Relaxed structures from a DFT study of the etch step (*Ge)2Si(OH)2 + H2O(g) → (*Ge)Si(OH)3 + *GeH (H2O breaking the Si-Ge back bond; once the site has reacted with 1 H2O) on Si0.5Ge0.5(100)-(2×1), with one H on each dimer atom

They can include metastable forms, forms that only their symmetry keeps from distorting, and reference structures, such as a clean host or a free molecule. Many lattices were held, and may come from another functional. Learned potentials proposed many of the starting structures, and made any amorphous part.

A slab (28 Ge, 28 H, 3 O and 28 Si atoms), relaxed in r2SCAN+rVV10 with the first 32 atoms held:
87
Lattice="11.0667 0 0 0 11.0667 0 0 0 25" pbc="T T F"
H 3.598 0.842 6.015
H 9.121 0.841 6.005
H 4.704 1.916 6.021
H 10.257 1.954 6.036
H 0.807 3.582 6.037
H 6.372 3.599 6.016
H 1.93 4.685 6.029
H 7.483 4.721 6.046
H 9.133 6.326 6.044
H 3.584 6.371 6
H 4.724 7.489 6.036
H 10.237 7.505 6.044
H 0.831 9.102 6.049
H 6.342 9.119 6.042
H 1.928 10.234 6.016
H 7.467 10.225 6.018
Ge 2.767 0 6.959
Ge 8.3 0 6.959
Si 0 2.767 6.959
Ge 5.533 2.767 6.959
Ge 2.767 5.533 6.959
Si 8.3 5.533 6.959
Si 0 8.3 6.959
Si 5.533 8.3 6.959
Si 1.383 1.383 8.343
Ge 6.917 1.383 8.343
Si 4.15 4.15 8.343
Ge 9.683 4.15 8.343
Si 1.383 6.917 8.343
Si 6.917 6.917 8.343
Ge 4.15 9.683 8.343
Ge 9.683 9.683 8.343
Si 2.721 2.806 9.674
Si 0.058 5.504 9.707
Ge 5.559 5.521 9.724
Ge 2.734 8.286 9.745
Si 8.254 8.302 9.689
Si 5.548 11.049 9.719
Ge 0.003 0.034 9.764
Ge 8.328 2.761 9.796
Ge 4.113 1.385 10.993
Ge 9.662 6.891 10.984
Si 1.361 4.109 11.143
Si 6.967 4.193 11.12
Si 1.371 9.686 11.102
Si 9.727 1.413 11.202
Ge 4.158 6.909 11.172
Ge 6.911 9.673 11.173
Ge 5.543 2.777 12.373
Si 8.336 5.577 12.446
Ge 11.001 8.291 12.417
Si 2.757 11.055 12.375
Ge 8.357 0.038 12.61
Si 0.026 2.74 12.592
Ge 2.746 5.49 12.576
Si 5.505 8.291 12.593
Si 6.928 6.862 13.843
Si 4.097 9.767 13.819
Si 1.45 1.275 13.858
Ge 6.845 1.452 13.944
Ge 4.215 4.075 13.943
Ge 9.658 4.201 13.919
Ge 1.318 6.965 13.901
Si 9.76 9.662 13.925
Si 5.012 0.44 15.096
Ge 3.28 2.155 15.147
Si 6.043 5.084 15.119
Ge 2.297 8.845 15.1
Si 0.536 10.548 15.089
Ge 7.76 3.335 15.21
Ge 8.107 8.469 15.177
Si 0.067 5.498 15.282
H 7.06 9.52 15.612
O 1.153 4.395 15.888
H 5.338 0.036 16.495
H 1.806 4.745 16.506
H 5.682 5.511 16.505
H 8.595 7.91 16.539
H 0.236 10.822 16.523
H 2.913 2.449 16.622
H 0.218 2.975 16.616
O 10.497 6.167 16.633
H 9.811 6.845 16.564
H 2.693 8.494 16.554
H 8.084 3.009 16.675
O 10.593 2.315 16.788
H 11.057 1.561 17.165

A slab (28 Ge, 28 H, 3 O and 28 Si atoms), relaxed in r2SCAN+rVV10 with the first 32 atoms held:
87
Lattice="11.0667 0 0 0 11.0667 0 0 0 25" pbc="T T F"
H 3.598 0.842 6.015
H 9.121 0.841 6.005
H 4.704 1.916 6.021
H 10.257 1.954 6.036
H 0.807 3.582 6.037
H 6.372 3.599 6.016
H 1.93 4.685 6.029
H 7.483 4.721 6.046
H 9.133 6.326 6.044
H 3.584 6.371 6
H 4.724 7.489 6.036
H 10.237 7.505 6.044
H 0.831 9.102 6.049
H 6.342 9.119 6.042
H 1.928 10.234 6.016
H 7.467 10.225 6.018
Ge 2.767 0 6.959
Ge 8.3 0 6.959
Si 0 2.767 6.959
Ge 5.533 2.767 6.959
Ge 2.767 5.533 6.959
Si 8.3 5.533 6.959
Si 0 8.3 6.959
Si 5.533 8.3 6.959
Si 1.383 1.383 8.343
Ge 6.917 1.383 8.343
Si 4.15 4.15 8.343
Ge 9.683 4.15 8.343
Si 1.383 6.917 8.343
Si 6.917 6.917 8.343
Ge 4.15 9.683 8.343
Ge 9.683 9.683 8.343
Si 2.723 2.808 9.676
Si 0.059 5.508 9.707
Ge 5.552 5.524 9.724
Ge 2.734 8.283 9.748
Si 8.255 8.303 9.691
Si 5.548 11.047 9.719
Ge 0.007 0.026 9.763
Ge 8.327 2.76 9.792
Ge 4.115 1.383 10.993
Ge 9.666 6.895 10.989
Si 1.371 4.123 11.144
Si 6.957 4.189 11.11
Si 1.37 9.676 11.109
Si 9.727 1.407 11.19
Ge 4.154 6.907 11.185
Ge 6.903 9.666 11.176
Ge 5.532 2.787 12.377
Si 8.319 5.579 12.426
Ge 11.009 8.279 12.44
Si 2.761 11.049 12.37
Ge 8.355 0.034 12.598
Si 0.031 2.741 12.562
Ge 2.746 5.499 12.61
Si 5.498 8.289 12.611
Si 1.464 1.293 13.83
Si 4.081 9.766 13.836
Ge 6.832 1.435 13.928
Ge 9.665 4.212 13.866
Si 6.936 6.858 13.852
Si 9.763 9.675 13.918
Ge 4.216 4.073 13.971
Ge 1.314 6.969 13.965
Si 5.003 0.441 15.099
Si 6.059 5.078 15.135
Ge 2.269 8.884 15.147
Si 0.513 10.61 15.089
Ge 3.272 2.161 15.164
Ge 7.779 3.321 15.162
Ge 8.145 8.45 15.181
Si 0.102 5.409 15.285
H 7.103 9.47 15.694
O 1.226 4.356 15.829
H 5.353 0.03 16.49
H 5.734 5.487 16.533
H 8.7 7.857 16.505
H 0.164 11.025 16.481
H 2.903 2.421 16.637
H 8.169 2.974 16.624
H 0.931 3.857 16.625
H 9.743 6.636 16.581
H 2.672 8.563 16.604
O 10.424 5.951 16.661
H 10.281 2.82 17.931
H 10.498 4.339 17.939
O 10.961 3.492 18.045

A slab (28 Ge, 28 H, 3 O and 28 Si atoms), relaxed in r2SCAN+rVV10 with the first 32 atoms held:
87
Lattice="11.0667 0 0 0 11.0667 0 0 0 25" pbc="T T F"
H 3.598 0.842 6.015
H 9.121 0.841 6.005
H 4.704 1.916 6.021
H 10.257 1.954 6.036
H 0.807 3.582 6.037
H 6.372 3.599 6.016
H 1.93 4.685 6.029
H 7.483 4.721 6.046
H 9.133 6.326 6.044
H 3.584 6.371 6
H 4.724 7.489 6.036
H 10.237 7.505 6.044
H 0.831 9.102 6.049
H 6.342 9.119 6.042
H 1.928 10.234 6.016
H 7.467 10.225 6.018
Ge 2.767 0 6.959
Ge 8.3 0 6.959
Si 0 2.767 6.959
Ge 5.533 2.767 6.959
Ge 2.767 5.533 6.959
Si 8.3 5.533 6.959
Si 0 8.3 6.959
Si 5.533 8.3 6.959
Si 1.383 1.383 8.343
Ge 6.917 1.383 8.343
Si 4.15 4.15 8.343
Ge 9.683 4.15 8.343
Si 1.383 6.917 8.343
Si 6.917 6.917 8.343
Ge 4.15 9.683 8.343
Ge 9.683 9.683 8.343
Si 2.723 2.808 9.676
Si 0.059 5.508 9.708
Ge 5.553 5.525 9.724
Ge 2.735 8.284 9.748
Si 8.255 8.303 9.691
Si 5.548 11.048 9.718
Ge 0.008 0.025 9.764
Ge 8.328 2.761 9.792
Ge 4.114 1.383 10.993
Ge 9.668 6.898 10.99
Si 1.371 4.124 11.144
Si 6.96 4.193 11.11
Si 1.37 9.676 11.11
Si 9.729 1.408 11.19
Ge 4.154 6.908 11.183
Ge 6.905 9.668 11.175
Ge 5.538 2.784 12.372
Si 8.326 5.58 12.429
Ge 11.011 8.28 12.443
Si 2.76 11.05 12.372
Ge 8.357 0.036 12.596
Si 0.034 2.741 12.564
Ge 2.741 5.509 12.606
Si 5.499 8.289 12.608
Si 1.463 1.293 13.834
Si 6.941 6.864 13.849
Si 4.083 9.766 13.835
Ge 6.835 1.436 13.927
Ge 9.66 4.201 13.868
Si 9.762 9.676 13.92
Ge 4.214 4.073 13.957
Ge 1.293 6.949 13.972
Si 5.005 0.444 15.097
Si 6.076 5.063 15.108
Ge 2.258 8.881 15.126
Si 0.508 10.613 15.095
Ge 3.272 2.158 15.158
Ge 7.79 3.306 15.172
Ge 8.129 8.469 15.182
Si 0.062 5.395 15.308
H 7.074 9.5 15.643
O 1.09 4.249 15.842
H 1.808 4.601 16.418
H 5.355 0.043 16.491
H 5.752 5.484 16.513
H 8.648 7.901 16.529
H 0.167 11.018 16.49
H 2.91 2.439 16.629
H 8.175 2.973 16.63
O 10.456 6.06 16.646
H 9.833 6.793 16.551
H 2.675 8.569 16.593
H 3.904 5.561 16.943
O 2.991 5.566 17.265
H 2.741 6.498 17.301

A slab (28 Ge, 28 H, 3 O and 28 Si atoms), relaxed in r2SCAN+rVV10 with the first 32 atoms held:
87
Lattice="11.0667 0 0 0 11.0667 0 0 0 25" pbc="T T F"
H 3.598 0.842 6.015
H 9.121 0.841 6.005
H 4.704 1.916 6.021
H 10.257 1.954 6.036
H 0.807 3.582 6.037
H 6.372 3.599 6.016
H 1.93 4.685 6.029
H 7.483 4.721 6.046
H 9.133 6.326 6.044
H 3.584 6.371 6
H 4.724 7.489 6.036
H 10.237 7.505 6.044
H 0.831 9.102 6.049
H 6.342 9.119 6.042
H 1.928 10.234 6.016
H 7.467 10.225 6.018
Ge 2.767 0 6.959
Ge 8.3 0 6.959
Si 0 2.767 6.959
Ge 5.533 2.767 6.959
Ge 2.767 5.533 6.959
Si 8.3 5.533 6.959
Si 0 8.3 6.959
Si 5.533 8.3 6.959
Si 1.383 1.383 8.343
Ge 6.917 1.383 8.343
Si 4.15 4.15 8.343
Ge 9.683 4.15 8.343
Si 1.383 6.917 8.343
Si 6.917 6.917 8.343
Ge 4.15 9.683 8.343
Ge 9.683 9.683 8.343
Si 2.723 2.808 9.676
Si 0.058 5.509 9.708
Ge 5.553 5.524 9.722
Ge 2.734 8.284 9.748
Si 8.255 8.304 9.692
Si 5.549 11.047 9.719
Ge 0.007 0.025 9.763
Ge 8.327 2.76 9.793
Ge 4.115 1.384 10.993
Ge 9.668 6.899 10.99
Si 1.371 4.124 11.143
Si 6.958 4.192 11.11
Si 1.369 9.676 11.111
Si 9.727 1.405 11.19
Ge 4.16 6.912 11.18
Ge 6.906 9.669 11.179
Ge 5.538 2.784 12.375
Si 8.315 5.589 12.426
Ge 11.007 8.284 12.446
Si 2.758 11.052 12.369
Ge 8.363 0.03 12.605
Si 0.034 2.737 12.561
Ge 2.754 5.504 12.597
Si 5.505 8.287 12.61
Si 1.461 1.29 13.835
Si 4.087 9.769 13.828
Ge 6.836 1.433 13.93
Ge 9.647 4.198 13.851
Si 6.947 6.872 13.861
Si 9.753 9.661 13.938
Ge 4.218 4.074 13.96
Ge 1.317 6.957 13.955
Si 5.002 0.445 15.1
Si 6.058 5.084 15.123
Ge 2.266 8.887 15.125
Si 0.506 10.608 15.093
Ge 3.27 2.162 15.158
Ge 7.772 3.322 15.168
Si 0.075 5.4 15.242
Ge 8.122 8.469 15.217
H 7.04 9.527 15.551
O 1.062 4.229 15.833
H 5.339 0.036 16.494
H 1.641 4.575 16.544
H 5.723 5.487 16.523
O 10.475 6.237 16.513
H 0.182 11.011 16.493
H 2.911 2.441 16.631
H 8.181 2.996 16.627
H 8.601 7.93 16.571
H 2.688 8.581 16.589
H 9.749 5.811 16.983
H 2.741 6.57 17.576
H 1.23 6.363 17.7
O 2.078 5.902 17.782

A slab (28 Ge, 28 H, 3 O and 28 Si atoms), relaxed in r2SCAN+rVV10 with the first 32 atoms held:
87
Lattice="11.0667 0 0 0 11.0667 0 0 0 25" pbc="T T F"
H 3.598 0.842 6.015
H 9.121 0.841 6.005
H 4.704 1.916 6.021
H 10.257 1.954 6.036
H 0.807 3.582 6.037
H 6.372 3.599 6.016
H 1.93 4.685 6.029
H 7.483 4.721 6.046
H 9.133 6.326 6.044
H 3.584 6.371 6
H 4.724 7.489 6.036
H 10.237 7.505 6.044
H 0.831 9.102 6.049
H 6.342 9.119 6.042
H 1.928 10.234 6.016
H 7.467 10.225 6.018
Ge 2.767 0 6.959
Ge 8.3 0 6.959
Si 0 2.767 6.959
Ge 5.533 2.767 6.959
Ge 2.767 5.533 6.959
Si 8.3 5.533 6.959
Si 0 8.3 6.959
Si 5.533 8.3 6.959
Si 1.383 1.383 8.343
Ge 6.917 1.383 8.343
Si 4.15 4.15 8.343
Ge 9.683 4.15 8.343
Si 1.383 6.917 8.343
Si 6.917 6.917 8.343
Ge 4.15 9.683 8.343
Ge 9.683 9.683 8.343
Si 2.725 2.809 9.675
Si 0.061 5.51 9.707
Ge 5.546 5.527 9.726
Ge 2.733 8.283 9.75
Si 8.254 8.304 9.69
Si 5.548 11.048 9.718
Ge 0.008 0.022 9.764
Ge 8.322 2.764 9.79
Ge 4.115 1.385 10.992
Ge 9.67 6.902 10.986
Si 1.381 4.132 11.142
Si 6.95 4.191 11.107
Si 1.367 9.669 11.117
Si 9.725 1.407 11.181
Ge 4.149 6.909 11.192
Ge 6.9 9.663 11.175
Ge 5.53 2.788 12.38
Si 8.313 5.587 12.412
Si 2.765 11.046 12.367
Si 0.04 2.743 12.54
Ge 11.014 8.267 12.458
Ge 8.353 0.031 12.585
Ge 2.747 5.505 12.63
Si 5.495 8.287 12.617
Si 1.464 1.298 13.814
Ge 9.657 4.2 13.822
Si 4.069 9.76 13.843
Ge 6.836 1.427 13.918
Si 6.944 6.862 13.856
Si 9.762 9.684 13.912
Ge 4.236 4.088 13.984
Ge 1.317 6.963 14.005
Si 5.007 0.436 15.097
Ge 3.281 2.158 15.147
Ge 7.807 3.298 15.144
Si 6.107 5.059 15.132
Si 0.507 10.625 15.079
Ge 8.121 8.49 15.172
Ge 2.257 8.898 15.17
Si 11.065 5.438 15.285
H 7.056 9.523 15.606
O 1.09 4.351 15.916
H 5.347 0.043 16.495
H 0.725 3.705 16.531
H 9.628 6.689 16.542
H 8.63 7.953 16.536
H 0.153 11.062 16.463
H 2.89 2.43 16.619
H 8.225 2.959 16.595
H 2.542 5.279 16.574
H 5.872 5.445 16.554
O 10.298 5.994 16.619
H 2.655 8.641 16.632
O 3.197 5.988 16.688
H 3.905 5.599 17.209

A slab (28 Ge, 28 H, 3 O and 28 Si atoms), relaxed in r2SCAN+rVV10 with the first 32 atoms held:
87
Lattice="11.0667 0 0 0 11.0667 0 0 0 25" pbc="T T F"
H 3.598 0.842 6.015
H 9.121 0.841 6.005
H 4.704 1.916 6.021
H 10.257 1.954 6.036
H 0.807 3.582 6.037
H 6.372 3.599 6.016
H 1.93 4.685 6.029
H 7.483 4.721 6.046
H 9.133 6.326 6.044
H 3.584 6.371 6
H 4.724 7.489 6.036
H 10.237 7.505 6.044
H 0.831 9.102 6.049
H 6.342 9.119 6.042
H 1.928 10.234 6.016
H 7.467 10.225 6.018
Ge 2.767 0 6.959
Ge 8.3 0 6.959
Si 0 2.767 6.959
Ge 5.533 2.767 6.959
Ge 2.767 5.533 6.959
Si 8.3 5.533 6.959
Si 0 8.3 6.959
Si 5.533 8.3 6.959
Si 1.383 1.383 8.343
Ge 6.917 1.383 8.343
Si 4.15 4.15 8.343
Ge 9.683 4.15 8.343
Si 1.383 6.917 8.343
Si 6.917 6.917 8.343
Ge 4.15 9.683 8.343
Ge 9.683 9.683 8.343
Si 2.722 2.817 9.672
Si 0.058 5.513 9.707
Ge 5.532 5.534 9.707
Ge 2.727 8.288 9.749
Si 8.265 8.306 9.694
Si 5.552 11.047 9.716
Ge 0.014 0.014 9.786
Ge 8.331 2.752 9.788
Ge 4.109 1.383 10.977
Ge 9.668 6.892 11
Si 1.381 4.144 11.143
Si 6.919 4.175 11.059
Si 9.737 1.415 11.206
Ge 4.16 6.929 11.179
Si 1.358 9.635 11.151
Ge 6.92 9.68 11.174
Ge 5.54 2.77 12.363
Si 8.248 5.569 12.353
Si 2.755 11.061 12.352
Ge 11.005 8.219 12.528
Ge 8.377 0.026 12.618
Si 0.042 2.775 12.568
Ge 2.768 5.517 12.607
Si 5.515 8.308 12.599
Si 1.459 1.301 13.82
Ge 9.586 4.22 13.78
Si 6.941 6.869 13.826
Si 4.13 9.827 13.799
Ge 6.878 1.473 13.934
Ge 4.245 4.088 13.942
Si 9.754 9.651 13.966
Ge 1.399 6.942 14.06
H 10.328 5.329 14.538
Si 5.055 0.468 15.091
Ge 3.303 2.163 15.112
Si 6.064 5.1 15.121
Ge 2.337 8.959 15.096
Si 0.525 10.619 15.09
Ge 7.795 3.364 15.18
Ge 8.235 8.313 15.236
H 7.22 9.255 15.925
O 0.72 4.167 16.14
Si 1.139 5.751 16.116
H 8.941 7.511 16.337
H 1.437 3.571 16.397
H 5.364 0.045 16.487
H 5.712 5.518 16.509
H 0.22 11.033 16.491
H 2.897 2.472 16.583
H 8.222 3.009 16.621
H 2.766 8.674 16.564
O 2.661 5.726 16.745
H 3.102 6.576 16.847
O 0.087 6.623 17.013
H 10.815 6.206 17.812

A slab (28 Ge, 28 H, 3 O and 28 Si atoms), relaxed in r2SCAN+rVV10 with the first 32 atoms held:
87
Lattice="11.0667 0 0 0 11.0667 0 0 0 25" pbc="T T F"
H 3.598 0.842 6.015
H 9.121 0.841 6.005
H 4.704 1.916 6.021
H 10.257 1.954 6.036
H 0.807 3.582 6.037
H 6.372 3.599 6.016
H 1.93 4.685 6.029
H 7.483 4.721 6.046
H 9.133 6.326 6.044
H 3.584 6.371 6
H 4.724 7.489 6.036
H 10.237 7.505 6.044
H 0.831 9.102 6.049
H 6.342 9.119 6.042
H 1.928 10.234 6.016
H 7.467 10.225 6.018
Ge 2.767 0 6.959
Ge 8.3 0 6.959
Si 0 2.767 6.959
Ge 5.533 2.767 6.959
Ge 2.767 5.533 6.959
Si 8.3 5.533 6.959
Si 0 8.3 6.959
Si 5.533 8.3 6.959
Si 1.383 1.383 8.343
Ge 6.917 1.383 8.343
Si 4.15 4.15 8.343
Ge 9.683 4.15 8.343
Si 1.383 6.917 8.343
Si 6.917 6.917 8.343
Ge 4.15 9.683 8.343
Ge 9.683 9.683 8.343
Ge 11.064 0.046 9.746
Si 2.713 2.81 9.671
Si 0.053 5.509 9.708
Ge 2.743 8.281 9.744
Si 8.253 8.291 9.692
Si 5.55 11.043 9.715
Ge 8.323 2.767 9.796
Ge 5.563 5.524 9.751
Ge 4.115 1.391 10.974
Ge 9.672 6.898 11.002
Si 1.346 4.108 11.143
Si 1.387 9.718 11.058
Si 9.709 1.398 11.188
Si 7.003 4.207 11.155
Ge 4.138 6.899 11.209
Ge 6.896 9.651 11.171
Ge 5.525 2.791 12.353
Ge 11.022 8.356 12.362
Si 2.772 11.053 12.357
Si 8.387 5.588 12.518
Ge 8.339 0.016 12.59
Si 0.015 2.715 12.568
Ge 2.699 5.482 12.619
Si 5.509 8.272 12.626
Si 1.451 1.269 13.818
Si 4.061 9.741 13.83
Ge 6.777 1.39 13.888
Ge 4.208 4.078 13.949
Si 6.962 6.871 13.896
Ge 1.294 7.042 13.873
Si 9.755 9.666 13.898
Ge 9.686 4.124 13.971
H 0.176 6.392 14.698
Si 4.983 0.405 15.095
Ge 3.273 2.139 15.121
Ge 7.689 3.253 15.125
Si 6.044 5.069 15.129
Ge 2.246 8.876 15.134
Si 0.498 10.598 15.08
Ge 8.271 8.363 15.24
H 7.292 9.36 15.906
Si 10.852 4.375 16.046
O 1.365 4.806 16.127
H 1.945 4.084 16.408
H 9.01 7.626 16.365
H 5.342 0.025 16.491
H 5.706 5.437 16.534
H 0.152 11.003 16.474
H 2.871 2.456 16.59
O 10.89 2.84 16.645
H 8.03 2.876 16.595
H 2.655 8.513 16.578
H 10.041 2.402 16.764
O 9.939 5.389 16.949
H 10.354 5.761 17.733
